Relaxed structures: I-42d CuAlS2(110) on R3m GeTe(11-20)

2 cells of CuAlS2(110) on 3 of GeTe(11-20), with [1-10] along [1-102]; the film is strained by +2.0% and −2.2% in the plane and +0.4% along its normal. The learned potential PET-MAD placed the film on the substrate, for up to three pairs of terminations. DFT then relaxed up to 6 Å on each side of the interface, with the rest of the substrate held and the rest of the film rigid, and the same atoms of each slab alone.

The interface (20 Al, 20 Cu, 33 Ge, 40 S and 33 Te atoms), relaxed in r2SCAN+rVV10:
146
Lattice="4.6005 6.0019 0 -8.358 6.0019 0 0 0 53.76" pbc="T T F"
Te -0.215 2.761 6.501
Te -4.253 8.762 6.501
Te 0.066 8.762 6.501
Ge -4.338 6.07 6.771
Ge -0.019 6.07 6.771
Ge 4.301 6.07 6.771
Ge -2.24 2.937 8.382
Ge 2.08 2.937 8.382
Ge -1.959 8.939 8.382
Te -6.555 5.783 8.575
Te -2.236 5.783 8.575
Te 2.084 5.783 8.575
Ge -0.087 0.078 10.847
Te -0.178 2.795 10.768
Ge -4.125 6.08 10.847
Ge 0.194 6.08 10.847
Te -4.216 8.796 10.768
Te 0.103 8.796 10.768
Ge -2.038 2.988 12.831
Ge 2.281 2.988 12.831
Te -6.506 5.795 12.831
Te -2.186 5.795 12.831
Te 2.133 5.795 12.831
Ge -1.757 8.99 12.831
Te -0.167 2.794 14.92
Ge -4.057 5.989 14.92
Ge 0.262 5.989 14.92
Ge 4.582 5.989 14.92
Te -4.206 8.796 14.92
Te 0.114 8.796 14.92
Ge -2.038 2.988 17.008
Ge 2.281 2.988 17.008
Te -6.506 5.795 17.008
Te -2.186 5.795 17.008
Te 2.133 5.795 17.008
Ge -1.757 8.99 17.008
Te -0.167 2.794 19.096
Ge -4.057 5.989 19.096
Ge 0.262 5.989 19.096
Ge 4.582 5.989 19.096
Te -4.206 8.796 19.096
Te 0.114 8.796 19.096
Ge -2.038 2.988 21.185
Ge 2.281 2.988 21.185
Te -6.506 5.795 21.185
Te -2.186 5.795 21.185
Te 2.133 5.795 21.185
Ge -1.757 8.99 21.185
Te 0.175 8.782 23.148
Ge -0.05 0.093 23.238
Ge -4.118 6.005 23.24
Ge 0.209 6.024 23.166
Te -0.16 2.794 23.317
Te -4.272 8.772 23.281
Ge -1.839 8.957 25.233
Ge 2.225 2.937 25.41
Te 2.019 5.741 25.443
Te -2.269 5.706 25.545
Te -6.525 5.801 25.48
Ge -2.381 2.875 25.627
Te -0.087 8.826 27.23
Ge 4.214 5.913 27.335
Te -3.894 8.719 27.307
Ge -4.295 6.039 27.414
Ge 0.019 6.155 27.501
Te -0.537 2.614 27.713
S -6.202 8.275 29.877
S -1.966 5.152 29.964
Al -4.15 8.986 30.046
Al -1.899 2.883 30.061
Cu 0.13 5.988 30.124
S 0.652 8.114 30.106
S -3.765 11.227 30.068
Cu -6.349 6.196 30.507
S -2.817 8.166 31.719
Cu -0.593 8.8 31.85
S -0.851 2.183 31.938
Cu 1.368 2.789 31.918
S -5.049 5.099 31.933
S 1.416 5.121 31.916
Al -2.92 5.91 31.861
Al 3.541 5.95 31.94
S -1.837 5.196 33.721
Cu -3.793 8.857 33.713
S -3.706 11.156 33.749
Cu -2.001 2.896 33.794
Al -6.148 5.865 33.765
Al 0.333 5.869 33.756
S -5.98 8.107 33.834
S 0.437 8.119 33.805
S -5.101 5.117 35.618
S 1.378 5.117 35.618
Cu -2.921 5.858 35.64
Cu 3.558 5.858 35.64
S -0.879 2.153 35.669
Al 1.274 2.869 35.653
S -2.757 8.155 35.669
Al -0.604 8.87 35.653
Al -1.965 2.869 37.51
S -1.863 5.117 37.545
Cu -6.161 5.855 37.519
Cu 0.318 5.855 37.519
S -5.997 8.153 37.494
S 0.482 8.153 37.494
Al -3.844 8.871 37.51
S -3.742 11.119 37.545
S -0.922 2.116 39.366
Cu 1.258 2.857 39.388
S -5.058 5.154 39.416
S 1.422 5.154 39.416
Al -2.905 5.87 39.401
Al 3.575 5.87 39.401
S -2.801 8.118 39.366
Cu -0.621 8.859 39.388
S -1.818 5.152 41.242
S -3.697 11.154 41.242
Cu -1.982 2.854 41.266
Al -6.145 5.87 41.258
Al 0.335 5.87 41.258
S -6.042 8.118 41.292
S 0.437 8.118 41.292
Cu -3.861 8.856 41.266
S -0.892 2.159 43.145
S -5.087 5.102 43.117
S 1.392 5.102 43.117
S -2.771 8.161 43.145
Al 1.27 2.846 43.151
Cu -2.914 5.868 43.17
Cu 3.565 5.868 43.17
Al -0.608 8.848 43.151
Al -1.962 2.922 45.008
S -1.762 5.159 45.033
S -5.965 8.095 44.953
S 0.514 8.095 44.953
Al -3.841 8.924 45.008
S -3.641 11.161 45.033
Cu -5.853 5.764 45.203
Cu 0.626 5.764 45.203
Cu 0.98 3.141 46.331
Al -3.361 6.027 46.328
Al 3.118 6.027 46.328
Cu -0.899 9.143 46.331
S -0.99 2.128 46.856
S -2.869 8.13 46.856
S -5.084 5.116 47.233
S 1.396 5.116 47.233

The strained slab of I-42d CuAlS2(110) alone (20 Al, 20 Cu and 40 S atoms), relaxed in r2SCAN+rVV10:
80
Lattice="4.6005 6.0019 0 -8.358 6.0019 0 0 0 30.72" pbc="T T F"
S -6.025 8.139 6.572
S 0.454 8.139 6.571
S -1.918 5.147 6.93
S -3.796 11.149 6.93
Cu -6.415 6.151 7.448
Cu 0.065 6.151 7.448
Al -2.399 3.037 7.457
Al -4.278 9.039 7.457
Cu 1.54 2.783 8.595
Cu -0.338 8.785 8.595
S -0.812 2.171 8.769
Al -2.886 5.932 8.79
Al 3.593 5.932 8.79
S -2.691 8.173 8.769
S -5.016 5.115 8.857
S 1.464 5.115 8.857
Cu -1.956 2.88 10.643
Cu -3.834 8.882 10.643
S -1.822 5.18 10.657
Al -6.138 5.867 10.664
Al 0.341 5.867 10.664
S -6.021 8.123 10.691
S 0.458 8.123 10.691
S -3.701 11.182 10.657
S -5.092 5.135 12.52
S 1.388 5.135 12.52
Cu -2.911 5.876 12.542
Cu 3.568 5.876 12.542
S -0.869 2.171 12.571
Al 1.284 2.886 12.555
S -2.747 8.173 12.571
Al -0.594 8.888 12.555
Al -1.956 2.887 14.412
S -1.853 5.135 14.447
Cu -6.152 5.873 14.421
Cu 0.328 5.873 14.421
S -5.987 8.171 14.397
S 0.492 8.171 14.397
Al -3.834 8.889 14.412
S -3.732 11.137 14.447
S -0.913 2.134 16.268
Cu 1.268 2.875 16.29
S -5.048 5.172 16.319
S 1.432 5.172 16.319
Al -2.895 5.887 16.303
Al 3.585 5.887 16.303
S -2.791 8.136 16.268
Cu -0.611 8.877 16.29
S -1.808 5.17 18.145
S -3.687 11.172 18.145
Cu -1.973 2.872 18.169
Al -6.135 5.888 18.16
Al 0.345 5.888 18.16
S -6.032 8.136 18.195
S 0.447 8.136 18.195
Cu -3.851 8.874 18.169
S -0.882 2.177 20.048
S -5.077 5.12 20.019
S 1.402 5.12 20.019
S -2.761 8.179 20.048
Al 1.28 2.864 20.053
Cu -2.905 5.886 20.073
Cu 3.575 5.886 20.073
Al -0.598 8.866 20.053
Al -1.952 2.94 21.91
S -1.752 5.177 21.936
S -5.955 8.113 21.855
S 0.524 8.113 21.855
Al -3.831 8.942 21.91
S -3.631 11.179 21.936
Cu -5.843 5.782 22.106
Cu 0.636 5.782 22.106
Cu 0.99 3.159 23.233
Al -3.351 6.045 23.23
Al 3.128 6.045 23.23
Cu -0.889 9.161 23.233
S -0.981 2.146 23.759
S -2.859 8.148 23.759
S -5.074 5.134 24.136
S 1.405 5.134 24.136
